Relaxed point defects in NbRe (Cmmm)

Each is one defect in a periodic cell, named by the atoms that it adds and removes. Nearby atoms may have rearranged, and its site needn't be the most stable one. Unless it was free, the lattice is the bulk crystal's, which may come from another functional.

Ta in place of one Nb atom (Nb23Re24Ta), relaxed in r2SCAN:
48
Lattice="9.5295 0 0 3.1765 0 -8.9887 0 9.0396 -4.4943" pbc="T T T"
Re 3.176 6.782 -11.24
Re 6.353 6.779 -11.237
Re 9.529 6.779 -11.236
Nb 4.768 2.268 -8.989
Nb 7.941 2.26 -8.989
Nb 11.115 2.268 -8.988
Nb 3.176 4.525 -8.99
Nb 6.354 4.522 -8.989
Nb 9.529 4.523 -8.987
Nb 4.765 6.781 -8.99
Nb 7.941 6.781 -8.987
Nb 11.118 6.781 -8.989
Re 4.764 -0.001 -6.745
Re 7.941 0 -6.743
Re 11.118 0 -6.745
Re 3.176 2.259 -6.746
Re 6.354 2.261 -6.742
Re 9.529 2.26 -6.742
Re 1.588 4.52 -6.742
Re 4.765 4.521 -6.742
Re 7.941 4.518 -6.741
Re 3.177 6.78 -6.741
Re 6.352 6.779 -6.741
Re 9.53 6.78 -6.737
Nb 3.177 0 -4.494
Nb 6.353 0 -4.494
Nb 9.529 0 -4.495
Nb 1.588 2.258 -4.494
Nb 4.765 2.258 -4.496
Nb 7.941 2.259 -4.493
Nb 3.177 4.517 -4.496
Nb 6.352 4.517 -4.494
Nb 9.53 4.515 -4.493
Nb 1.591 6.772 -4.495
Nb 4.765 6.78 -4.494
Nb 7.938 6.771 -4.494
Re 1.587 0 -2.244
Re 4.765 0 -2.246
Re 7.942 0.001 -2.244
Re 3.177 2.261 -2.247
Re 6.352 2.261 -2.246
Re 9.53 2.258 -2.243
Re 1.589 4.52 -2.247
Re 4.765 4.52 -2.247
Re 7.941 4.52 -2.247
Ta 0 0 0
Nb 3.173 0 0
Nb 6.357 0 0

Ta in place of one Re atom (Nb24Re23Ta), relaxed in r2SCAN:
48
Lattice="9.5295 0 0 3.1765 0 -8.9887 0 9.0396 -4.4943" pbc="T T T"
Re 7.943 4.531 -11.231
Re 11.127 4.526 -11.234
Re 3.171 6.772 -11.234
Re 6.368 6.773 -11.235
Re 9.535 6.78 -11.233
Nb 9.536 0.002 -8.984
Nb 4.77 2.267 -8.992
Nb 7.95 2.268 -8.991
Nb 11.12 2.265 -8.992
Nb 3.181 4.522 -8.988
Nb 6.359 4.524 -8.986
Nb 9.535 4.523 -8.987
Nb 4.77 6.778 -8.981
Nb 7.95 6.781 -8.981
Nb 11.119 6.778 -8.983
Ta 4.77 0.003 -6.74
Re 7.955 0.005 -6.739
Re 11.115 0.001 -6.741
Re 3.172 2.272 -6.739
Re 6.369 2.274 -6.74
Re 9.534 2.266 -6.74
Re 1.597 4.515 -6.743
Re 4.771 4.522 -6.736
Re 7.943 4.519 -6.74
Re 3.181 6.772 -6.739
Re 6.357 6.778 -6.735
Re 9.535 6.779 -6.744
Nb 3.161 0.003 -4.461
Nb 6.378 0.002 -4.467
Nb 9.534 0.003 -4.496
Nb 1.589 2.265 -4.491
Nb 4.77 2.268 -4.485
Nb 7.95 2.267 -4.488
Nb 3.182 4.523 -4.493
Nb 6.359 4.527 -4.487
Nb 9.534 4.518 -4.498
Nb 1.593 6.777 -4.5
Nb 4.774 6.781 -4.494
Nb 7.943 6.779 -4.497
Re 1.593 0.004 -2.254
Re 4.771 0.002 -2.237
Re 7.947 0.003 -2.245
Re 3.182 2.273 -2.245
Re 6.357 2.266 -2.241
Re 9.535 2.267 -2.25
Re 1.593 4.524 -2.248
Nb 3.202 0.003 -0.03
Nb 9.515 0.004 -0.023
